Relaxed crystal structures

Na3ErBr6 (P21/c), relaxed in r2SCAN+rVV10:
{"group": "P2_1/c", "cell": {"a": 7.022, "b": 7.629, "c": 12.602, "beta": 123.02}, "sites": [["Na", "2a", 0, 0, 0], ["Na", "4e", 0.2048, 0.0974, 0.7444], ["Er", "2d", 0.5, 0, 0.5], ["Br", "4e", 0.1087, 0.1779, 0.4295], ["Br", "4e", 0.2596, 0.6899, 0.424], ["Br", "4e", 0.4075, 0.0553, 0.2587]]}

Na24Er7InBr48 (P-1), relaxed in r2SCAN+rVV10:
{"group": "P-1", "cell": {"a": 14.031, "b": 14.707, "c": 14.73, "alpha": 62.37, "beta": 62.22, "gamma": 62.16}, "sites": [["Na", "2i", 0.1473, 0.074, 0.1708], ["Na", "2i", 0.1472, 0.1706, 0.5735], ["Na", "2i", 0.1468, 0.671, 0.074], ["Na", "2i", 0.1501, 0.5722, 0.6709], ["Na", "2i", 0.2503, 0.2498, 0.2502], ["Na", "2i", 0.251, 0.7486, 0.7492], ["Na", "2i", 0.2523, 0.2503, 0.748], ["Na", "2i", 0.252, 0.749, 0.2501], ["Na", "2i", 0.3522, 0.4276, 0.33], ["Na", "2i", 0.3517, 0.9263, 0.8288], ["Na", "2i", 0.3529, 0.3292, 0.926], ["Na", "2i", 0.3537, 0.8266, 0.4258], ["Er", "1a", 0, 0, 0], ["Er", "1b", 0, 0, 0.5], ["Er", "1c", 0, 0.5, 0], ["Er", "1d", 0.5, 0, 0], ["Er", "1e", 0.5, 0.5, 0], ["Er", "1f", 0.5, 0, 0.5], ["Er", "1g", 0, 0.5, 0.5], ["In", "1h", 0.5, 0.5, 0.5], ["Br", "2i", 0.0453, 0.3521, 0.4068], ["Br", "2i", 0.0468, 0.8517, 0.9065], ["Br", "2i", 0.0478, 0.4062, 0.8516], ["Br", "2i", 0.0477, 0.9059, 0.3518], ["Br", "2i", 0.1204, 0.1174, 0.8071], ["Br", "2i", 0.1198, 0.307, 0.1179], ["Br", "2i", 0.1196, 0.8066, 0.6177], ["Br", "2i", 0.121, 0.6172, 0.3075], ["Br", "2i", 0.1955, 0.3748, 0.5539], ["Br", "2i", 0.1961, 0.0531, 0.3769], ["Br", "2i", 0.196, 0.5532, 0.8767], ["Br", "2i", 0.1959, 0.8756, 0.054], ["Br", "2i", 0.3041, 0.4466, 0.1246], ["Br", "2i", 0.3046, 0.1265, 0.9453], ["Br", "2i", 0.3047, 0.9454, 0.6245], ["Br", "2i", 0.309, 0.6207, 0.4477], ["Br", "2i", 0.3788, 0.884, 0.1929], ["Br", "2i", 0.3797, 0.1937, 0.3832], ["Br", "2i", 0.38, 0.693, 0.8821], ["Br", "2i", 0.3821, 0.3858, 0.6892], ["Br", "2i", 0.4541, 0.5933, 0.148], ["Br", "2i", 0.4545, 0.0921, 0.6487], ["Br", "2i", 0.4546, 0.1483, 0.0927], ["Br", "2i", 0.4561, 0.645, 0.5901]]}

Cs2NaInBr6 (Fm-3m), relaxed in r2SCAN+rVV10:
{"group": "Fm-3m", "cell": {"a": 11.048}, "sites": [["Cs", "8c", 0.25, 0.25, 0.25], ["Na", "4b", 0.5, 0.5, 0.5], ["In", "4a", 0, 0, 0], ["Br", "24e", 0.2418, 0, 0]]}

Na24Er7BiBr48 (P-1), relaxed in r2SCAN+rVV10:
{"group": "P-1", "cell": {"a": 14.061, "b": 14.744, "c": 14.762, "alpha": 62.37, "beta": 62.24, "gamma": 62.27}, "sites": [["Na", "2i", 0.1455, 0.6733, 0.5741], ["Na", "2i", 0.1479, 0.0732, 0.6705], ["Na", "2i", 0.148, 0.1714, 0.0735], ["Na", "2i", 0.1476, 0.5728, 0.1704], ["Na", "2i", 0.2484, 0.7509, 0.2485], ["Na", "2i", 0.2482, 0.7513, 0.7515], ["Na", "2i", 0.2501, 0.2504, 0.2496], ["Na", "2i", 0.2507, 0.2477, 0.7507], ["Na", "2i", 0.35, 0.329, 0.4267], ["Na", "2i", 0.3511, 0.9299, 0.3308], ["Na", "2i", 0.3518, 0.4263, 0.8302], ["Na", "2i", 0.3527, 0.8288, 0.9263], ["Er", "1a", 0, 0, 0], ["Er", "1b", 0, 0, 0.5], ["Er", "1c", 0, 0.5, 0], ["Er", "1d", 0.5, 0, 0], ["Er", "1e", 0.5, 0.5, 0], ["Er", "1f", 0.5, 0, 0.5], ["Er", "1g", 0, 0.5, 0.5], ["Bi", "1h", 0.5, 0.5, 0.5], ["Br", "2i", 0.0449, 0.908, 0.8518], ["Br", "2i", 0.0457, 0.8521, 0.4072], ["Br", "2i", 0.0471, 0.352, 0.9065], ["Br", "2i", 0.0466, 0.4069, 0.352], ["Br", "2i", 0.1181, 0.6192, 0.808], ["Br", "2i", 0.1194, 0.8065, 0.1165], ["Br", "2i", 0.1204, 0.3068, 0.6166], ["Br", "2i", 0.1207, 0.1167, 0.3073], ["Br", "2i", 0.1945, 0.8762, 0.5551], ["Br", "2i", 0.1952, 0.554, 0.3755], ["Br", "2i", 0.1959, 0.0527, 0.8759], ["Br", "2i", 0.1955, 0.3766, 0.0537], ["Br", "2i", 0.296, 0.4477, 0.6289], ["Br", "2i", 0.3043, 0.9467, 0.1236], ["Br", "2i", 0.3048, 0.1235, 0.4457], ["Br", "2i", 0.3046, 0.6242, 0.9464], ["Br", "2i", 0.3758, 0.6999, 0.3798], ["Br", "2i", 0.3793, 0.1929, 0.8838], ["Br", "2i", 0.3794, 0.8837, 0.6929], ["Br", "2i", 0.3796, 0.3831, 0.1927], ["Br", "2i", 0.4539, 0.093, 0.1481], ["Br", "2i", 0.4537, 0.149, 0.5918], ["Br", "2i", 0.4536, 0.6488, 0.0921], ["Br", "2i", 0.4546, 0.5935, 0.6545]]}

Na24Er7GaBr48 (P-1), relaxed in r2SCAN+rVV10:
{"group": "P-1", "cell": {"a": 14.008, "b": 14.667, "c": 14.714, "alpha": 62.38, "beta": 62.21, "gamma": 62.12}, "sites": [["Na", "2i", 0.1464, 0.6716, 0.0745], ["Na", "2i", 0.1472, 0.0737, 0.17], ["Na", "2i", 0.1474, 0.1709, 0.5738], ["Na", "2i", 0.1537, 0.5706, 0.6688], ["Na", "2i", 0.2498, 0.2502, 0.2503], ["Na", "2i", 0.2524, 0.7476, 0.2529], ["Na", "2i", 0.2528, 0.7465, 0.7475], ["Na", "2i", 0.255, 0.2519, 0.7462], ["Na", "2i", 0.3507, 0.9267, 0.8291], ["Na", "2i", 0.3543, 0.4282, 0.3314], ["Na", "2i", 0.3546, 0.3283, 0.9235], ["Na", "2i", 0.3551, 0.8239, 0.4257], ["Er", "1a", 0, 0, 0], ["Er", "1b", 0, 0, 0.5], ["Er", "1c", 0, 0.5, 0], ["Er", "1d", 0.5, 0, 0], ["Er", "1e", 0.5, 0.5, 0], ["Er", "1f", 0.5, 0, 0.5], ["Er", "1g", 0, 0.5, 0.5], ["Ga", "1h", 0.5, 0.5, 0.5], ["Br", "2i", 0.0443, 0.352, 0.407], ["Br", "2i", 0.0473, 0.9061, 0.3515], ["Br", "2i", 0.0483, 0.8515, 0.9055], ["Br", "2i", 0.0488, 0.4058, 0.8511], ["Br", "2i", 0.1191, 0.3065, 0.1185], ["Br", "2i", 0.1209, 0.1181, 0.8076], ["Br", "2i", 0.121, 0.8053, 0.616], ["Br", "2i", 0.1215, 0.6173, 0.3079], ["Br", "2i", 0.1956, 0.3746, 0.5541], ["Br", "2i", 0.1957, 0.8754, 0.0552], ["Br", "2i", 0.1967, 0.0526, 0.3767], ["Br", "2i", 0.1972, 0.5517, 0.8766], ["Br", "2i", 0.3036, 0.4472, 0.1247], ["Br", "2i", 0.3048, 0.1278, 0.9444], ["Br", "2i", 0.3047, 0.9447, 0.6246], ["Br", "2i", 0.3195, 0.6139, 0.4482], ["Br", "2i", 0.3791, 0.8835, 0.1929], ["Br", "2i", 0.3797, 0.1944, 0.3833], ["Br", "2i", 0.3806, 0.6932, 0.8808], ["Br", "2i", 0.3874, 0.3905, 0.6804], ["Br", "2i", 0.4538, 0.5942, 0.1475], ["Br", "2i", 0.4551, 0.0923, 0.6486], ["Br", "2i", 0.4548, 0.1484, 0.0929], ["Br", "2i", 0.4566, 0.6375, 0.5874]]}

Na24Er7SbBr48 (P-1), relaxed in r2SCAN+rVV10:
{"group": "P-1", "cell": {"a": 14.051, "b": 14.741, "c": 14.744, "alpha": 62.37, "beta": 62.21, "gamma": 62.24}, "sites": [["Na", "2i", 0.1474, 0.573, 0.1705], ["Na", "2i", 0.1472, 0.6724, 0.5735], ["Na", "2i", 0.1476, 0.0734, 0.6704], ["Na", "2i", 0.1476, 0.1712, 0.0739], ["Na", "2i", 0.2488, 0.7507, 0.7508], ["Na", "2i", 0.2501, 0.2505, 0.2495], ["Na", "2i", 0.2496, 0.75, 0.249], ["Na", "2i", 0.2508, 0.2482, 0.7503], ["Na", "2i", 0.3508, 0.3293, 0.427], ["Na", "2i", 0.3515, 0.929, 0.3302], ["Na", "2i", 0.3526, 0.4258, 0.8286], ["Na", "2i", 0.3527, 0.8284, 0.926], ["Er", "1a", 0, 0, 0], ["Er", "1b", 0, 0, 0.5], ["Er", "1c", 0, 0.5, 0], ["Er", "1d", 0.5, 0, 0], ["Er", "1e", 0.5, 0.5, 0], ["Er", "1f", 0.5, 0, 0.5], ["Er", "1g", 0, 0.5, 0.5], ["Sb", "1h", 0.5, 0.5, 0.5], ["Br", "2i", 0.0454, 0.9076, 0.8518], ["Br", "2i", 0.0461, 0.4069, 0.352], ["Br", "2i", 0.0465, 0.852, 0.4068], ["Br", "2i", 0.0472, 0.3519, 0.9064], ["Br", "2i", 0.1187, 0.6186, 0.8075], ["Br", "2i", 0.1203, 0.1172, 0.3073], ["Br", "2i", 0.1196, 0.8067, 0.1169], ["Br", "2i", 0.1205, 0.307, 0.6168], ["Br", "2i", 0.1953, 0.5539, 0.3753], ["Br", "2i", 0.195, 0.8762, 0.5544], ["Br", "2i", 0.196, 0.0528, 0.8758], ["Br", "2i", 0.1958, 0.3766, 0.0533], ["Br", "2i", 0.3, 0.4473, 0.6266], ["Br", "2i", 0.3044, 0.9463, 0.1249], ["Br", "2i", 0.3047, 0.124, 0.4458], ["Br", "2i", 0.3045, 0.6244, 0.9462], ["Br", "2i", 0.378, 0.6965, 0.3816], ["Br", "2i", 0.3791, 0.1927, 0.8838], ["Br", "2i", 0.3798, 0.3831, 0.193], ["Br", "2i", 0.3796, 0.8832, 0.6928], ["Br", "2i", 0.4541, 0.0931, 0.148], ["Br", "2i", 0.4538, 0.1486, 0.5924], ["Br", "2i", 0.454, 0.6486, 0.0923], ["Br", "2i", 0.4548, 0.5927, 0.6516]]}

Na24Er7ScBr48 (P-1), relaxed in r2SCAN+rVV10:
{"group": "P-1", "cell": {"a": 14.02, "b": 14.697, "c": 14.727, "alpha": 62.37, "beta": 62.19, "gamma": 62.15}, "sites": [["Na", "2i", 0.1473, 0.6714, 0.0739], ["Na", "2i", 0.1477, 0.0733, 0.1704], ["Na", "2i", 0.1478, 0.1712, 0.5738], ["Na", "2i", 0.1515, 0.5715, 0.6689], ["Na", "2i", 0.2496, 0.2502, 0.2502], ["Na", "2i", 0.2503, 0.749, 0.2519], ["Na", "2i", 0.2512, 0.7484, 0.7487], ["Na", "2i", 0.2522, 0.2511, 0.7484], ["Na", "2i", 0.3517, 0.9267, 0.8291], ["Na", "2i", 0.354, 0.328, 0.9242], ["Na", "2i", 0.354, 0.4273, 0.3301], ["Na", "2i", 0.3542, 0.8256, 0.4259], ["Er", "1a", 0, 0, 0], ["Er", "1b", 0, 0, 0.5], ["Er", "1c", 0, 0.5, 0], ["Er", "1d", 0.5, 0, 0], ["Er", "1e", 0.5, 0.5, 0], ["Er", "1f", 0.5, 0, 0.5], ["Er", "1g", 0, 0.5, 0.5], ["Sc", "1h", 0.5, 0.5, 0.5], ["Br", "2i", 0.0453, 0.3516, 0.4073], ["Br", "2i", 0.0459, 0.9072, 0.3515], ["Br", "2i", 0.047, 0.4067, 0.8514], ["Br", "2i", 0.0473, 0.8515, 0.9063], ["Br", "2i", 0.1197, 0.3065, 0.1176], ["Br", "2i", 0.1205, 0.6172, 0.3073], ["Br", "2i", 0.1206, 0.1177, 0.8073], ["Br", "2i", 0.1213, 0.8056, 0.6156], ["Br", "2i", 0.1964, 0.0528, 0.3758], ["Br", "2i", 0.1959, 0.3756, 0.5538], ["Br", "2i", 0.1957, 0.8755, 0.0545], ["Br", "2i", 0.1969, 0.5522, 0.8755], ["Br", "2i", 0.3045, 0.1257, 0.9454], ["Br", "2i", 0.3039, 0.4467, 0.1246], ["Br", "2i", 0.3044, 0.9457, 0.6247], ["Br", "2i", 0.3124, 0.6188, 0.4461], ["Br", "2i", 0.3797, 0.1937, 0.3831], ["Br", "2i", 0.3801, 0.6932, 0.8819], ["Br", "2i", 0.3799, 0.8825, 0.1928], ["Br", "2i", 0.3843, 0.3863, 0.6859], ["Br", "2i", 0.4544, 0.0931, 0.6481], ["Br", "2i", 0.4539, 0.1483, 0.0931], ["Br", "2i", 0.4537, 0.5939, 0.1477], ["Br", "2i", 0.454, 0.6424, 0.5912]]}

Na24LaEr7Br48 (P-1), relaxed in r2SCAN+rVV10:
{"group": "P-1", "cell": {"a": 14.076, "b": 14.738, "c": 14.806, "alpha": 62.36, "beta": 62.34, "gamma": 62.27}, "sites": [["Na", "2i", 0.1472, 0.6701, 0.573], ["Na", "2i", 0.1503, 0.072, 0.6655], ["Na", "2i", 0.15, 0.1721, 0.0758], ["Na", "2i", 0.15, 0.5695, 0.1682], ["Na", "2i", 0.2496, 0.2504, 0.2504], ["Na", "2i", 0.2501, 0.2522, 0.7487], ["Na", "2i", 0.2517, 0.7479, 0.7473], ["Na", "2i", 0.2537, 0.7471, 0.2515], ["Na", "2i", 0.3522, 0.3282, 0.4269], ["Na", "2i", 0.3516, 0.4269, 0.8295], ["Na", "2i", 0.3522, 0.9271, 0.3295], ["Na", "2i", 0.3589, 0.8255, 0.9227], ["La", "1a", 0, 0, 0], ["Er", "1b", 0, 0, 0.5], ["Er", "1c", 0, 0.5, 0], ["Er", "1d", 0.5, 0, 0], ["Er", "1e", 0.5, 0.5, 0], ["Er", "1f", 0.5, 0, 0.5], ["Er", "1g", 0, 0.5, 0.5], ["Er", "1h", 0.5, 0.5, 0.5], ["Br", "2i", 0.0464, 0.3499, 0.9094], ["Br", "2i", 0.0467, 0.4076, 0.3515], ["Br", "2i", 0.0472, 0.8513, 0.4075], ["Br", "2i", 0.0468, 0.9047, 0.8419], ["Br", "2i", 0.1203, 0.1171, 0.3082], ["Br", "2i", 0.1199, 0.3064, 0.6167], ["Br", "2i", 0.1207, 0.615, 0.807], ["Br", "2i", 0.1271, 0.7956, 0.1225], ["Br", "2i", 0.195, 0.377, 0.0546], ["Br", "2i", 0.1961, 0.552, 0.3794], ["Br", "2i", 0.1958, 0.8762, 0.5525], ["Br", "2i", 0.2087, 0.0519, 0.8669], ["Br", "2i", 0.3047, 0.4469, 0.6241], ["Br", "2i", 0.3048, 0.9461, 0.1237], ["Br", "2i", 0.3055, 0.1245, 0.445], ["Br", "2i", 0.3064, 0.6246, 0.9437], ["Br", "2i", 0.3788, 0.3844, 0.1925], ["Br", "2i", 0.3797, 0.1934, 0.8836], ["Br", "2i", 0.3805, 0.6936, 0.3839], ["Br", "2i", 0.3819, 0.8804, 0.6906], ["Br", "2i", 0.452, 0.0933, 0.1481], ["Br", "2i", 0.4537, 0.1478, 0.593], ["Br", "2i", 0.4554, 0.5915, 0.648], ["Br", "2i", 0.456, 0.6479, 0.0917]]}

Na24Er7YBr48 (P-1), relaxed in r2SCAN+rVV10:
{"group": "P-1", "cell": {"a": 14.05, "b": 14.737, "c": 14.744, "alpha": 62.36, "beta": 62.21, "gamma": 62.21}, "sites": [["Na", "2i", 0.1467, 0.6714, 0.574], ["Na", "2i", 0.1477, 0.0735, 0.6708], ["Na", "2i", 0.1477, 0.1709, 0.0734], ["Na", "2i", 0.1475, 0.5735, 0.1709], ["Na", "2i", 0.2494, 0.7504, 0.2497], ["Na", "2i", 0.2501, 0.25, 0.2499], ["Na", "2i", 0.25, 0.2496, 0.7502], ["Na", "2i", 0.2497, 0.7503, 0.7504], ["Na", "2i", 0.3519, 0.329, 0.4263], ["Na", "2i", 0.352, 0.4266, 0.83], ["Na", "2i", 0.3524, 0.8293, 0.9265], ["Na", "2i", 0.352, 0.9271, 0.3295], ["Er", "1a", 0, 0, 0], ["Er", "1b", 0, 0, 0.5], ["Er", "1c", 0, 0.5, 0], ["Er", "1d", 0.5, 0, 0], ["Er", "1e", 0.5, 0.5, 0], ["Er", "1f", 0.5, 0, 0.5], ["Er", "1g", 0, 0.5, 0.5], ["Y", "1h", 0.5, 0.5, 0.5], ["Br", "2i", 0.0462, 0.3518, 0.907], ["Br", "2i", 0.0459, 0.8518, 0.4072], ["Br", "2i", 0.046, 0.9073, 0.8517], ["Br", "2i", 0.0465, 0.407, 0.3517], ["Br", "2i", 0.1204, 0.1168, 0.3071], ["Br", "2i", 0.1202, 0.307, 0.617], ["Br", "2i", 0.12, 0.6174, 0.8073], ["Br", "2i", 0.1201, 0.807, 0.1169], ["Br", "2i", 0.1955, 0.3756, 0.0539], ["Br", "2i", 0.1953, 0.8756, 0.5541], ["Br", "2i", 0.1956, 0.0536, 0.8758], ["Br", "2i", 0.1955, 0.5538, 0.3757], ["Br", "2i", 0.3022, 0.4464, 0.6257], ["Br", "2i", 0.3045, 0.1242, 0.4461], ["Br", "2i", 0.3043, 0.6243, 0.9465], ["Br", "2i", 0.3043, 0.9465, 0.1239], ["Br", "2i", 0.3786, 0.695, 0.382], ["Br", "2i", 0.3797, 0.193, 0.8831], ["Br", "2i", 0.3797, 0.383, 0.1929], ["Br", "2i", 0.3796, 0.8833, 0.693], ["Br", "2i", 0.4537, 0.0929, 0.1483], ["Br", "2i", 0.4538, 0.1485, 0.5926], ["Br", "2i", 0.4537, 0.5933, 0.65], ["Br", "2i", 0.4537, 0.6484, 0.0928]]}

Na24Er7LuBr48 (P-1), relaxed in r2SCAN+rVV10:
{"group": "P-1", "cell": {"a": 14.039, "b": 14.723, "c": 14.736, "alpha": 62.36, "beta": 62.21, "gamma": 62.18}, "sites": [["Na", "2i", 0.1475, 0.1712, 0.5738], ["Na", "2i", 0.1473, 0.6712, 0.0738], ["Na", "2i", 0.1478, 0.0733, 0.1706], ["Na", "2i", 0.1486, 0.5729, 0.6703], ["Na", "2i", 0.2499, 0.25, 0.2501], ["Na", "2i", 0.2501, 0.7497, 0.2504], ["Na", "2i", 0.2503, 0.7496, 0.7497], ["Na", "2i", 0.2505, 0.2502, 0.7496], ["Na", "2i", 0.3522, 0.9266, 0.8293], ["Na", "2i", 0.3529, 0.3287, 0.9258], ["Na", "2i", 0.3525, 0.4269, 0.3295], ["Na", "2i", 0.3529, 0.8281, 0.4261], ["Er", "1a", 0, 0, 0], ["Er", "1b", 0, 0, 0.5], ["Er", "1c", 0, 0.5, 0], ["Er", "1d", 0.5, 0, 0], ["Er", "1e", 0.5, 0.5, 0], ["Er", "1f", 0.5, 0, 0.5], ["Er", "1g", 0, 0.5, 0.5], ["Lu", "1h", 0.5, 0.5, 0.5], ["Br", "2i", 0.046, 0.3517, 0.4071], ["Br", "2i", 0.0464, 0.407, 0.8517], ["Br", "2i", 0.0461, 0.9071, 0.3517], ["Br", "2i", 0.0465, 0.8517, 0.9069], ["Br", "2i", 0.1202, 0.1173, 0.8072], ["Br", "2i", 0.1202, 0.3068, 0.1171], ["Br", "2i", 0.1202, 0.6172, 0.3071], ["Br", "2i", 0.1205, 0.8066, 0.6167], ["Br", "2i", 0.1959, 0.0534, 0.3756], ["Br", "2i", 0.1956, 0.3756, 0.5538], ["Br", "2i", 0.196, 0.5533, 0.8756], ["Br", "2i", 0.1956, 0.8757, 0.054], ["Br", "2i", 0.3044, 0.1247, 0.9459], ["Br", "2i", 0.3042, 0.4465, 0.1245], ["Br", "2i", 0.3043, 0.9463, 0.6245], ["Br", "2i", 0.3061, 0.623, 0.4462], ["Br", "2i", 0.3797, 0.1933, 0.383], ["Br", "2i", 0.3798, 0.6931, 0.8828], ["Br", "2i", 0.3799, 0.8828, 0.1928], ["Br", "2i", 0.3808, 0.3836, 0.6914], ["Br", "2i", 0.454, 0.0929, 0.6482], ["Br", "2i", 0.4537, 0.1483, 0.093], ["Br", "2i", 0.4539, 0.5931, 0.1481], ["Br", "2i", 0.4539, 0.647, 0.5925]]}
